Relaxed crystal structures

SrTa6O16 (Amm2), relaxed in r2SCAN:
{"group": "Amm2", "cell": {"a": 3.869, "b": 10.297, "c": 14.865}, "sites": [["Sr", "2b", 0.5, 0, 0.4046], ["Ta", "2a", 0, 0, -0.0004], ["Ta", "2a", 0, 0, 0.2146], ["Ta", "4d", 0, 0.3162, 0.067], ["Ta", "4d", 0, 0.1852, 0.819], ["O", "2b", 0.5, 0, 0.005], ["O", "2b", 0.5, 0, 0.2264], ["O", "4e", 0.5, 0.3282, 0.0465], ["O", "4e", 0.5, 0.1897, 0.8207], ["O", "4d", 0, 0.124, 0.1142], ["O", "4d", 0, 0.194, 0.9584], ["O", "2a", 0, 0, 0.8618], ["O", "2a", 0, 0, 0.5178], ["O", "4d", 0, 0.1263, 0.3176], ["O", "4d", 0, 0.3519, 0.1909]]}

LiTa5O13 (Pmc21), relaxed in r2SCAN:
{"group": "Pmc2_1", "cell": {"a": 3.852, "b": 6.19, "c": 18.629}, "sites": [["Li", "2b", 0.5, 0.4162, 0.2009], ["Ta", "2a", 0, 0.7525, 0], ["Ta", "2a", 0, 0.3032, 0.0906], ["Ta", "2a", 0, 0.2079, 0.905], ["Ta", "2a", 0, 0.7728, 0.2016], ["Ta", "2a", 0, 0.7492, 0.8011], ["O", "2a", 0, 0.0658, 0.0182], ["O", "2a", 0, 0.4299, 0.9871], ["O", "2a", 0, 0.6451, 0.099], ["O", "2a", 0, 0.868, 0.8999], ["O", "2a", 0, 0.4229, 0.2049], ["O", "2a", 0, 0.0897, 0.7971], ["O", "2a", 0, 0.0396, 0.1566], ["O", "2a", 0, 0.4782, 0.8472], ["O", "2b", 0.5, 0.7437, -0.0054], ["O", "2b", 0.5, 0.3196, 0.1023], ["O", "2b", 0.5, 0.1923, 0.9092], ["O", "2b", 0.5, 0.7241, 0.2096], ["O", "2b", 0.5, 0.7674, 0.7832]]}

LiTa5O13 (Pmc21), no spin, relaxed in r2SCAN:
{"group": "Pmc2_1", "cell": {"a": 3.861, "b": 6.202, "c": 18.307}, "sites": [["Li", "2b", 0.5, 0.0663, 0.1794], ["Ta", "2a", 0, 0.7658, 0.0022], ["Ta", "2a", 0, 0.3137, 0.0918], ["Ta", "2a", 0, 0.2101, 0.9053], ["Ta", "2a", 0, 0.7364, 0.2099], ["Ta", "2a", 0, 0.7554, 0.7957], ["O", "2a", 0, 0.0813, 0.0154], ["O", "2a", 0, 0.4471, 0.985], ["O", "2a", 0, 0.6407, 0.1021], ["O", "2a", 0, 0.8557, 0.9003], ["O", "2a", 0, 0.4156, 0.2021], ["O", "2a", 0, 0.0894, 0.8008], ["O", "2a", 0, 0.03, 0.164], ["O", "2a", 0, 0.4724, 0.838], ["O", "2b", 0.5, 0.7704, 1.0083], ["O", "2b", 0.5, 0.2893, 0.1013], ["O", "2b", 0.5, 0.1966, 0.9086], ["O", "2b", 0.5, 0.7467, 0.2117], ["O", "2b", 0.5, 0.788, 0.7783]]}

LiTa5O13 (Pc), relaxed in r2SCAN:
{"group": "Pc", "cell": {"a": 3.863, "b": 6.185, "c": 18.601, "beta": 89.97}, "sites": [["Li", "2a", 0.4994, 0.4164, 0.2005], ["Ta", "2a", 0.0427, 0.7539, 0.0006], ["Ta", "2a", -0.002, 0.3042, 0.0902], ["Ta", "2a", -0.0101, 0.2064, 0.9052], ["Ta", "2a", -0.0009, 0.7731, 0.2019], ["Ta", "2a", -0.0012, 0.7472, 0.8011], ["O", "2a", 1.0026, 0.0695, 0.0168], ["O", "2a", 1.0035, 0.4337, 0.9862], ["O", "2a", 1.0031, 0.6439, 0.0992], ["O", "2a", 1.0022, 0.8645, 0.9004], ["O", "2a", -0.0004, 0.4223, 0.2046], ["O", "2a", -0.0008, 0.0869, 0.7971], ["O", "2a", 0.0002, 0.0386, 0.1559], ["O", "2a", -0.001, 0.4755, 0.8464], ["O", "2a", 0.5171, 0.7501, 0.9977], ["O", "2a", 0.5003, 0.3185, 0.1016], ["O", "2a", 0.5002, 0.1918, 0.9084], ["O", "2a", 0.4999, 0.7248, 0.2097], ["O", "2a", 0.4995, 0.7649, 0.7836]]}

MgTa10O26 (Pc), relaxed in r2SCAN:
{"group": "Pn", "cell": {"a": 7.77, "b": 6.183, "c": 18.613, "beta": 89.97}, "sites": [["Mg", "2a", 0.2493, 0.4161, 0.2001], ["Ta", "2a", 0.0243, 0.7551, 0.0011], ["Ta", "2a", 0.5242, 0.7549, 0.0011], ["Ta", "2a", 0.9917, 0.3052, 0.0896], ["Ta", "2a", 0.5045, 0.3046, 0.0894], ["Ta", "2a", 0.9909, 0.2055, 0.9053], ["Ta", "2a", 0.4906, 0.2052, 0.9052], ["Ta", "2a", 0.9924, 0.7757, 0.2019], ["Ta", "2a", 0.5059, 0.7754, 0.2019], ["Ta", "2a", 0.0066, 0.7454, 0.8017], ["Ta", "2a", 0.4913, 0.7454, 0.8016], ["O", "2a", 0.0019, 0.0725, 0.0157], ["O", "2a", 0.4995, 0.0723, 0.0155], ["O", "2a", 0.0013, 0.437, 0.9854], ["O", "2a", 0.502, 0.4369, 0.9852], ["O", "2a", 0.0011, 0.6425, 0.0995], ["O", "2a", 0.5018, 0.6421, 0.0995], ["O", "2a", -0.0007, 0.8631, 0.901], ["O", "2a", 0.5025, 0.8629, 0.9009], ["O", "2a", 1.0008, 0.4231, 0.2051], ["O", "2a", 0.4979, 0.4231, 0.2052], ["O", "2a", -0.0025, 0.086, 0.7971], ["O", "2a", 0.5006, 0.0862, 0.7971], ["O", "2a", -0.0013, 0.0404, 0.1552], ["O", "2a", 0.501, 0.0399, 0.155], ["O", "2a", 0.0032, 0.474, 0.8464], ["O", "2a", 0.4946, 0.474, 0.8462], ["O", "2a", 0.2592, 0.7544, 0.9999], ["O", "2a", 0.7591, 0.7566, 1.001], ["O", "2a", 0.2501, 0.3173, 0.1007], ["O", "2a", 0.7495, 0.3148, 0.096], ["O", "2a", 0.2498, 0.1901, 0.9077], ["O", "2a", 0.7498, 0.1952, 0.9077], ["O", "2a", 0.2496, 0.7294, 0.2086], ["O", "2a", 0.7496, 0.7378, 0.2095], ["O", "2a", 0.2493, 0.7729, 0.7871], ["O", "2a", 0.7494, 0.7621, 0.7855]]}

LaTa5O14 (Pmma), relaxed in r2SCAN:
{"group": "Pmma", "cell": {"a": 20.16, "b": 3.849, "c": 6.259}, "sites": [["La", "2a", 0, 0, 0], ["Ta", "2f", 0.25, 0.5, 0.4874], ["Ta", "4j", 0.0771, 0.5, 0.4141], ["Ta", "4j", 0.1558, 0.5, 0.9422], ["O", "2e", 0.25, 0, 0.5101], ["O", "2f", 0.25, 0.5, 0.8508], ["O", "4i", 0.0753, 0, 0.3689], ["O", "4i", 0.1378, 0, 0.913], ["O", "4j", 0.0261, 0.5, 0.6748], ["O", "4j", 0.0684, 0.5, 0.0839], ["O", "4j", 0.1538, 0.5, 0.6126], ["O", "4j", 0.1852, 0.5, 0.2364]]}
